Relaxed surfaces of CuNiO3 (Cmmm)

Miller indices refer to the conventional cell with roughly a = 6.9 Å, b = 9.4 Å, c = 2.9 Å. A slab's termination, or an adsorbate's site, needn't be the most stable one. Unless it was free, the lattice is the bulk crystal's, which may come from another functional.

A (110) slab (4 Cu, 4 Ni and 12 O atoms, net moment 2 μB), relaxed in r2SCAN with the first 8 atoms held:
20
Lattice="2.8702 0 0 0 5.829 0 0 0 23.8008" pbc="T T F"
Cu 0 2.032 10.196
Ni 1.435 4.946 10.196
O 1.435 3.173 11.031
O 0 5.623 11.176
O 0 1.776 12.625
Cu 0 0 12.973
Ni 1.435 2.915 12.973
O 0 4.053 13.322
O 0 0.029 6.93
O 0 2.357 7.156
Ni 1.435 1.166 7.325
Cu 0 4.131 7.377
O 0 4.264 9.213
O 1.435 1 9.35
O 0 0.276 14.754
O 1.435 2.601 15.15
Ni 1.435 0.768 15.827
Cu 0 3.71 15.78
O 1.435 4.757 16.395
O 0 1.195 16.892

A (241) slab (14 Cu, 14 Ni and 42 O atoms, net moment 12 μB), relaxed in r2SCAN:
70
Lattice="6.4973 0 0 -1.1092 8.8932 0 0 0 26.7119" pbc="T T F"
O 1.06 0.476 7.08
O 0.596 8.317 7.735
O 1.039 3.093 8.467
Cu -1.03 8.807 8.512
O 0.767 5.67 8.617
Ni 2.224 8.818 8.633
O 5.004 0.764 8.667
O 4.637 3.278 8.697
Ni 2.808 3.602 8.739
Cu -0.346 4.312 8.832
O 2.868 1.63 9.413
O 5.187 7.766 9.94
Cu 1.175 1.982 9.993
O 2.165 7.472 10.018
Ni 4.591 1.982 10.08
O 2.767 4.851 10.182
Cu 0.586 6.41 10.241
Ni 3.877 6.365 10.194
O 5.46 5.305 10.349
O -0.324 2.675 10.58
O 1.224 0.844 11.413
O 4.698 0.662 11.471
O 4.091 3.083 11.539
Cu 1.96 8.45 11.747
Ni 5.242 8.45 11.676
Cu 2.533 3.978 11.768
Ni 5.758 3.981 11.838
O 0.293 7.294 11.916
O 0.957 4.848 11.982
O 3.982 7.145 11.957
O 5.408 5.238 13.188
O 5.984 2.702 13.263
O 2.347 2.984 13.299
O 6.37 0.188 13.413
O 2.733 0.47 13.449
Ni 1.11 1.586 13.356
Cu 4.358 1.586 13.356
Ni 0.555 6.033 13.356
Cu 3.804 6.033 13.356
O 2.2 6.827 13.524
O 0.153 7.217 14.73
O 0.818 4.771 14.796
O 3.626 4.921 14.755
Ni 1.85 8.084 14.874
Cu 5.075 8.087 14.944
Ni 2.366 3.615 15.036
Cu 5.648 3.615 14.965
O 4.626 0.089 15.173
O 4.019 2.51 15.24
O 0.996 2.327 15.298
O 2.544 0.497 16.132
O 2.148 6.76 16.363
Cu 0.524 5.655 16.471
Ni 3.731 5.7 16.518
O 4.841 7.214 16.53
Ni 4.126 1.19 16.632
Cu 1.045 1.19 16.719
O 5.443 4.593 16.694
O 2.421 4.3 16.772
O 5.849 1.542 17.299
Cu 1.456 7.753 17.88
O 3.712 2.408 18.044
Ni 4.8 8.463 17.973
O 2.971 8.787 18.015
Ni 5.383 3.247 18.079
O 0.343 6.395 18.095
O 1.18 0.079 18.244
Cu 2.14 3.258 18.2
O 0.515 3.748 18.977
O 1.159 2.696 19.632

A (130) slab (8 Cu, 8 Ni and 24 O atoms, net moment 1.4 μB), relaxed in r2SCAN with the first 16 atoms held:
40
Lattice="2.8702 0 0 0 11.3451 0 0 0 27.705" pbc="T T F"
O 0 4.544 11.647
O 1.435 9.98 12.073
Ni 1.435 0.59 12.213
Cu 0 6.263 12.213
O 1.435 2.545 12.353
O 0 7.981 12.778
O 0 0.701 13.399
Cu 0 3.131 13.64
Ni 1.435 8.804 13.64
O 0 5.562 13.881
O 0 9.626 14.501
O 1.435 3.718 14.927
Cu 0 0 15.067
Ni 1.435 5.673 15.067
O 1.435 7.627 15.207
O 0 1.719 15.632
O 0 8.864 7.426
Ni 1.435 10.052 7.978
O 0 7.601 8.05
O 0 11.264 8.093
Cu 0 1.302 9.277
Ni 1.435 7.34 9.351
O 1.435 9.235 9.729
O 0 3.055 9.761
O 0 6.746 10.392
Ni 1.435 3.704 10.784
Cu 0 9.596 10.901
O 0 0.514 10.98
O 0 5.857 16.283
Cu 0 8.112 16.395
O 0 10.527 16.714
Ni 1.435 2.159 16.785
Cu 0 4.444 17.309
O 1.435 8.506 17.532
O 0 2.789 17.862
Ni 1.435 10.329 17.884
O 1.435 0.777 18.223
O 0 10.196 19.07
Cu 0 0.903 19.544
O 1.435 1.165 20.639

A (120) slab (12 Cu, 12 Ni and 36 O atoms, net moment 4.3 μB), relaxed in r2SCAN with the first 25 atoms held:
60
Lattice="2.8702 0 0 0 16.6736 0 0 0 27.9126" pbc="T T F"
O 1.435 7.353 11.728
Ni 1.435 5.403 11.925
Ni 1.435 13.74 11.925
O 1.435 3.453 12.122
O 0 14.698 12.633
O 0 10.587 12.718
Cu 0 8.151 12.896
Cu 0 16.488 12.896
O 0 5.715 13.075
O 0 1.605 13.159
O 1.435 12.849 13.67
Ni 1.435 2.562 13.867
Ni 1.435 10.899 13.867
O 1.435 8.949 14.064
O 0 3.52 14.575
O 0 16.083 14.66
Cu 0 5.31 14.838
Cu 0 13.647 14.838
O 0 11.211 15.017
O 0 7.101 15.101
O 1.435 1.671 15.613
Ni 1.435 8.058 15.809
Ni 1.435 16.395 15.809
O 1.435 14.445 16.006
O 0 9.016 16.517
O 0 2.532 6.224
Ni 1.435 3.505 6.887
O 0 4.472 7.537
Cu 0 1.363 7.575
O 1.435 13.427 8.252
O 0 0.017 8.758
Cu 0 5.568 8.958
Cu 0 14.158 9.118
O 0 7.36 9.152
O 1.435 2.021 9.949
Ni 1.435 8.262 9.932
Ni 1.435 0.117 9.976
O 1.435 14.894 10.108
O 0 9.421 10.212
O 0 5.072 10.734
Cu 0 11.053 10.94
Cu 0 2.695 11.024
O 0 0.248 11.135
O 0 12.834 11.102
O 0 4.866 16.573
Cu 0 2.484 16.669
Cu 0 10.84 16.901
O 0 16.323 17.257
O 1.435 6.904 17.568
O 0 12.674 17.551
O 1.435 3.115 17.718
Ni 1.435 5.001 17.742
Ni 1.435 13.858 17.7
O 0 15.194 18.059
Cu 0 7.531 18.623
O 0 10.467 18.733
O 0 5.134 18.895
O 1.435 8.196 19.591
Ni 1.435 10.011 19.841
O 0 10.022 20.967
